Relaxed structures from a DFT study of N on O's site in amorphous In-Ga-Zn oxide (In:Ga:Zn = 3:2:1)

They can include metastable forms and reference structures, such as a clean host or a free molecule. Learned potentials proposed many of the starting structures, and made any amorphous part.

A periodic cell (Ga24In36NO101Zn12, charge -1), relaxed in HSE06:
174
Lattice="13.0751 0 0 0 13.0751 0 0 0 13.0751" pbc="T T T"
O 6.43 2.954 0.135
O 11.693 0.408 0.407
In 7.856 7.481 0.429
In 8.161 1.944 0.638
In 12.187 2.376 0.713
O 1.111 1.22 0.834
Zn 12.581 7.435 0.767
Zn 2.192 2.94 0.946
In 9.362 4.774 0.888
O 4.172 6.085 0.853
O 5.975 8.608 0.887
O 1 11.615 0.917
In 7.101 12.116 1.024
O 7.39 5.5 1.132
O 10.708 11.157 1.094
O 0.392 3.877 1.214
In 5.595 4.48 1.315
O 3.162 9.089 1.325
O 3.509 13.012 1.53
Ga 4.499 7.757 1.596
In 12.57 10.262 1.551
Ga 9.598 9.636 1.721
O 9.077 0.491 1.815
O 11.261 8.492 1.813
O 6.565 0.817 2.032
O 3.933 3.171 2.074
Ga 1.692 12.967 2.14
Zn 4.693 1.269 2.254
O 0.625 6.852 2.284
O 7.972 10.864 2.313
O 10.88 5.121 2.41
N 8.571 8.104 2.386
In 10.918 12.885 2.413
O 8.594 3.214 2.487
Ga 3.376 10.336 2.74
O 11.736 2.083 2.898
In 13.06 4.978 2.853
In 6.824 9.099 3.005
O 5.176 10.624 2.976
O 12.851 12.639 3.132
In 10.126 7.001 3.236
O 5.317 7.585 3.279
Zn 10.351 3.459 3.422
O 1.681 1.294 3.511
O 5.637 4.698 3.487
O 2.328 11.667 3.461
In 8.123 1.06 3.585
O 0.049 9.765 3.575
O 10.201 10.271 3.62
O 1.832 4.39 3.687
Ga 3.663 4.161 3.829
Zn 7.608 4.425 3.755
In 1.192 7.965 3.829
O 2.936 9.045 4.016
Ga 12.967 1.332 4.109
Zn 8.662 11.306 4.16
O 4.702 0.595 4.293
O 9.892 12.995 4.321
O 8.961 5.642 4.387
Ga 5.387 6.312 4.614
Ga 11.487 9.476 4.564
Ga 2.98 1.16 4.749
In 5.563 11.694 4.67
O 11.461 7.675 4.799
In 0.673 11.504 4.784
O 7.436 2.571 4.873
O 7.225 9.998 4.916
O 12.36 4.987 4.98
O 7.306 12.726 4.995
O 3.741 5.684 5.065
O 3.705 2.834 5.177
O 10.294 2.807 5.253
Zn 1.343 4.242 5.491
O 12.705 0.135 5.649
O 0.233 2.567 5.601
In 5.584 2.014 5.735
O 1.322 7.378 5.746
Ga 3.077 9.52 5.768
Ga 11.757 3.549 6.038
O 6.573 6.219 5.972
O 11.951 10.623 5.957
O 4.3 10.95 6.124
O 2.332 0.305 6.213
In 10.784 12.524 6.171
Ga 8.715 2.708 6.264
In 8.662 6.345 6.317
O 1.571 10.38 6.32
In 12.543 6.591 6.418
Ga 8.073 9.765 6.544
O 4.039 8.282 6.666
O 9.064 8.324 6.839
O 9.206 11.263 6.875
Zn 0.724 1.13 6.99
O 8.615 4.324 6.998
In 2.959 6.452 6.999
O 5.597 0.321 7.172
O 8.916 1.129 7.154
O 1.187 5.116 7.181
In 7.536 12.573 7.238
O 6.166 3.016 7.406
O 10.597 6.291 7.492
In 3.591 12.437 7.543
Zn 6.306 5.012 7.629
O 6.808 10.549 7.642
In 0.055 10.026 7.711
O 11.661 3.766 7.824
In 5.061 9.563 7.939
O 12.8 7.935 8.042
O 4.426 5.374 8.09
O 11.07 12.962 8.235
In 10.564 8.084 8.567
In 9.743 4.621 8.708
O 0.547 1.745 8.769
In 0.466 3.904 8.79
O 7.736 5.959 8.75
O 3.608 10.789 8.841
O 0.861 11.72 8.813
In 5.497 1.722 8.892
O 11.387 10.019 8.871
Zn 9.955 11.315 8.942
O 3.597 0.832 8.97
Ga 9.706 1.043 9.025
O 2.615 7.344 8.976
O 5.618 8.044 9.219
O 8.427 12.675 9.28
O 9.37 2.729 9.55
O 2.418 3.623 9.564
Ga 3.996 4.535 9.64
O 8.84 8.495 9.708
In 12.618 0.12 9.786
Ga 7.311 7.395 9.757
Ga 2.106 10.9 9.931
In 0.768 7.288 9.953
Ga 4.065 7.495 10.089
O 5.22 3.313 10.174
O 0.278 5.316 10.286
O 1.013 9.404 10.321
In 2.403 1.76 10.37
O 6.151 0.715 10.6
O 10.398 4.952 10.584
O 11.582 7.776 10.591
O 10.749 0.784 10.676
Ga 7.357 12.481 10.827
O 7.104 10.655 10.86
O 4.188 5.859 10.957
In 12.054 9.799 11.044
O 10.006 10.771 10.95
Zn 10.594 2.97 11.125
O 1.073 0.47 11.184
Ga 8.607 9.563 11.223
O 3.991 8.767 11.432
O 7.067 7.907 11.534
Ga 10.938 6.331 11.582
O 12.375 11.766 11.551
O 2.635 11.172 11.675
Zn 5.443 2.24 11.761
O 12.475 3.051 11.802
O 3.669 1.498 12.046
O 1.818 7.162 12.005
Ga 0.353 4.611 12.085
In 5.742 9.583 12.085
In 10.37 12.412 12.237
Ga 3.044 5.878 12.429
In 2.131 9.206 12.449
O 8.242 12.978 12.438
O 2.176 4.277 12.479
In 3.763 12.619 12.611
O 12.288 5.908 12.759
O 9.601 6.477 12.836
Ga 0.361 12.875 12.75
O 0.045 9.158 12.928
O 5.527 11.548 12.891
O 8.735 9.431 13.036
O 9.9 2.969 13.07
